Relaxed structures: F-43m AlP(110) on R-3m Sb2Te3(0001)

4 cells of AlP(110) on 5 of Sb2Te3(0001), with [1-10] along [10-10]; the film is strained by −2.0% and −4.0% in the plane and +1.8% along its normal. The learned potential PET-MAD placed the film on the substrate, for up to three pairs of terminations. DFT then relaxed up to 6 Å on each side of the interface, with the rest of the substrate held and the rest of the film rigid, and the same atoms of each slab alone.

The interface (40 Al, 40 P, 30 Sb and 45 Te atoms), relaxed in r2SCAN+rVV10:
155
Lattice="0 7.4168 0 -10.7052 -3.7084 0 0 0 64" pbc="T T F"
Te -8.559 0 7.66
Te -4.277 0 7.66
Te -10.701 3.709 7.66
Te -6.418 3.709 7.66
Te -2.136 3.709 7.66
Sb -8.56 -2.469 9.352
Sb -10.701 1.239 9.352
Sb -6.419 1.239 9.352
Sb -2.137 1.239 9.352
Sb -4.278 4.948 9.352
Te -10.703 -1.234 11.324
Te -6.421 -1.234 11.324
Te -8.562 2.474 11.324
Te -4.28 2.474 11.324
Te -2.139 6.183 11.324
Sb -8.564 0 13.291
Sb -4.282 0 13.291
Sb 0 0 13.291
Sb -6.423 3.708 13.291
Sb -2.141 3.708 13.291
Te -8.564 -2.472 14.992
Te -6.423 1.236 14.992
Te -2.141 1.236 14.992
Te -4.282 4.944 14.992
Te 0 4.944 14.992
Te -6.423 -1.236 18.021
Te -8.564 2.472 18.021
Te -4.282 2.472 18.021
Te 0 2.472 18.021
Te -2.141 6.181 18.021
Sb -8.564 0 19.722
Sb -4.282 0 19.722
Sb 0 0 19.722
Sb -6.423 3.708 19.722
Sb -2.141 3.708 19.722
Te -8.564 -2.472 21.696
Te -6.423 1.236 21.696
Te -2.141 1.236 21.696
Te -4.282 4.944 21.696
Te 0 4.944 21.696
Sb -6.423 -1.236 23.67
Sb -8.564 2.472 23.67
Sb -4.282 2.472 23.67
Sb 0 2.472 23.67
Sb -2.141 6.181 23.67
Te -8.564 0 25.371
Te -4.282 0 25.371
Te 0 0 25.371
Te -6.423 3.708 25.371
Te -2.141 3.708 25.371
Te -8.564 -2.472 28.4
Te -6.423 1.236 28.4
Te -2.141 1.236 28.4
Te -4.282 4.944 28.4
Te 0 4.944 28.4
Sb -6.423 -1.236 30.101
Sb -8.564 2.472 30.101
Sb -4.282 2.472 30.101
Sb 0 2.472 30.101
Sb -2.141 6.181 30.101
Te -6.42 3.684 31.979
Te -2.119 3.701 32.026
Te -8.551 -0.011 32.146
Te -0.031 -0.008 32.063
Te -4.322 0.022 32.181
Sb -8.559 -2.517 33.992
Sb -4.26 4.897 33.992
Sb -6.399 1.172 34.104
Sb -2.118 1.16 34.075
Sb -10.681 1.263 34.181
Te -6.42 -1.287 35.626
Te -10.562 -1.256 35.7
Te -4.194 2.435 35.825
Te -2.262 6.16 35.758
Te -8.709 2.468 35.992
P -6.341 0.534 38.382
P -0.987 0.515 38.355
P -6.337 4.233 38.352
P -0.999 4.272 38.353
Al -10.331 2.392 38.638
Al -5.029 2.381 38.711
Al -10.49 -1.312 38.816
Al -5.167 -1.325 38.965
Al -7.456 0.547 40.439
Al -2.083 0.525 40.422
Al -7.46 4.222 40.419
Al -2.083 4.249 40.426
P -8.852 -1.323 40.472
P -8.874 2.383 40.464
P -3.485 2.387 40.46
P -3.492 6.093 40.538
P -6.201 0.537 42.444
P -0.846 0.531 42.441
Al -4.787 2.385 42.441
P -6.207 4.231 42.433
P -0.843 4.235 42.442
Al -10.146 -1.327 42.453
Al -4.816 -1.326 42.484
Al -10.154 2.384 42.451
P -8.861 -1.325 44.421
Al -7.474 0.529 44.422
Al -2.121 0.529 44.422
P -8.861 2.383 44.421
P -3.508 2.383 44.421
Al -7.474 4.237 44.422
Al -2.121 4.237 44.422
P -3.508 6.092 44.421
Al -10.15 -1.325 46.388
Al -4.797 -1.325 46.388
P -6.185 0.529 46.387
P -0.832 0.529 46.387
Al -10.15 2.383 46.388
Al -4.797 2.383 46.388
P -6.185 4.238 46.387
P -0.832 4.238 46.387
P -8.861 -1.325 48.353
Al -7.474 0.529 48.354
Al -2.121 0.529 48.354
P -8.861 2.383 48.353
P -3.508 2.383 48.353
Al -7.474 4.237 48.354
Al -2.121 4.237 48.354
P -3.508 6.092 48.353
Al -10.15 -1.325 50.32
Al -4.797 -1.325 50.32
P -6.185 0.529 50.319
P -0.832 0.529 50.319
Al -10.15 2.383 50.32
Al -4.797 2.383 50.32
P -6.185 4.238 50.319
P -0.832 4.238 50.319
P -8.888 -1.323 52.306
Al -7.493 0.531 52.255
Al -2.14 0.531 52.255
P -8.888 2.385 52.306
P -3.536 2.385 52.306
Al -7.493 4.239 52.255
Al -2.14 4.239 52.255
P -3.536 6.093 52.306
P -6.186 0.528 54.215
P -0.834 0.528 54.215
P -6.186 4.237 54.215
P -0.834 4.237 54.215
Al -10.145 -1.326 54.336
Al -4.792 -1.326 54.336
Al -10.145 2.382 54.336
Al -4.792 2.382 54.336
Al -7.891 0.53 55.774
Al -2.539 0.53 55.774
Al -7.891 4.238 55.774
Al -2.539 4.238 55.774
P -9.035 -1.326 56.419
P -9.035 2.383 56.419
P -3.682 2.383 56.419
P -3.682 6.091 56.419

The strained slab of F-43m AlP(110) alone (40 Al and 40 P atoms), relaxed in r2SCAN+rVV10:
80
Lattice="0 7.4168 0 -10.7052 -3.7084 0 0 0 32" pbc="T T F"
P -6.373 0.527 6.923
P -1.02 0.527 6.923
P -6.373 4.235 6.923
P -1.02 4.236 6.923
Al -10.565 -1.327 7.564
Al -5.213 -1.327 7.564
Al -10.565 2.381 7.564
Al -5.213 2.381 7.564
Al -7.472 0.526 9.013
Al -2.119 0.526 9.013
Al -7.472 4.235 9.013
Al -2.119 4.235 9.013
P -8.873 -1.328 9.141
P -8.873 2.381 9.141
P -3.52 2.381 9.141
P -3.52 6.089 9.141
Al -10.179 -1.328 11.106
Al -4.827 -1.328 11.106
P -6.231 0.526 11.053
P -0.879 0.526 11.053
Al -10.179 2.381 11.106
Al -4.827 2.381 11.106
P -6.231 4.235 11.053
P -0.879 4.235 11.053
P -8.876 -1.328 13.052
Al -7.488 0.526 13.052
Al -2.135 0.526 13.052
P -8.876 2.38 13.052
P -3.523 2.38 13.052
Al -7.488 4.234 13.052
Al -2.135 4.234 13.052
P -3.523 6.089 13.052
Al -10.164 -1.329 15.018
Al -4.812 -1.329 15.018
P -6.199 0.526 15.018
P -0.847 0.526 15.018
Al -10.164 2.38 15.018
Al -4.812 2.38 15.018
P -6.199 4.234 15.018
P -0.847 4.234 15.018
P -8.876 -1.328 16.984
Al -7.488 0.526 16.984
Al -2.135 0.526 16.984
P -8.876 2.38 16.984
P -3.523 2.38 16.984
Al -7.488 4.234 16.984
Al -2.135 4.234 16.984
P -3.523 6.089 16.984
P -6.199 0.526 18.95
P -0.847 0.526 18.95
P -6.199 4.234 18.95
P -0.847 4.234 18.95
Al -10.164 -1.329 18.95
Al -4.812 -1.329 18.95
Al -10.164 2.38 18.95
Al -4.812 2.38 18.95
P -8.903 -1.327 20.936
Al -7.508 0.528 20.885
Al -2.155 0.528 20.885
P -8.903 2.382 20.936
P -3.55 2.382 20.936
Al -7.508 4.236 20.885
Al -2.155 4.236 20.885
P -3.55 6.09 20.936
P -6.201 0.525 22.845
P -0.848 0.525 22.845
P -6.201 4.234 22.845
P -0.848 4.234 22.845
Al -10.159 -1.329 22.966
Al -4.806 -1.329 22.966
Al -10.159 2.379 22.966
Al -4.806 2.379 22.966
Al -7.906 0.527 24.404
Al -2.553 0.527 24.404
Al -7.906 4.235 24.404
Al -2.553 4.235 24.404
P -9.05 -1.329 25.05
P -9.05 2.38 25.05
P -3.697 2.38 25.05
P -3.697 6.088 25.05
